Relaxed structures from a DFT study of a free-standing 0.43 nm diameter [2-1-10] nanowire of WC (P-6m2); 4 atoms per repeat

They can include metastable forms, forms that only their symmetry keeps from distorting, and reference structures, such as a clean host or a free molecule. Many lattices were held, and may come from another functional.

A wire (2 C and 2 W atoms), relaxed in PBEsol:
4
Lattice="2.9164 0 0 0 13.9 0 0 -6.95 12.0378" pbc="T F F"
W 0.226 3.481 4.919
C 1.123 2.165 6.008
C 1.112 4.785 6.033
W 2.017 3.469 7.116

A wire (2 C and 2 W atoms), relaxed in PBEsol:
4
Lattice="2.9164 0 0 0 13.9 0 0 -6.95 12.0378" pbc="T F F"
W 0 3.475 5.074
C 1.458 2.15 5.871
C 1.458 4.8 5.871
W 1.458 3.475 7.259

A wire (2 C and 2 W atoms), relaxed in r2SCAN:
4
Lattice="2.9164 0 0 0 13.9 0 0 -6.95 12.0378" pbc="T F F"
W 0.252 3.482 4.908
C 1.121 2.161 6.008
C 1.115 4.789 6.031
W 1.989 3.468 7.128
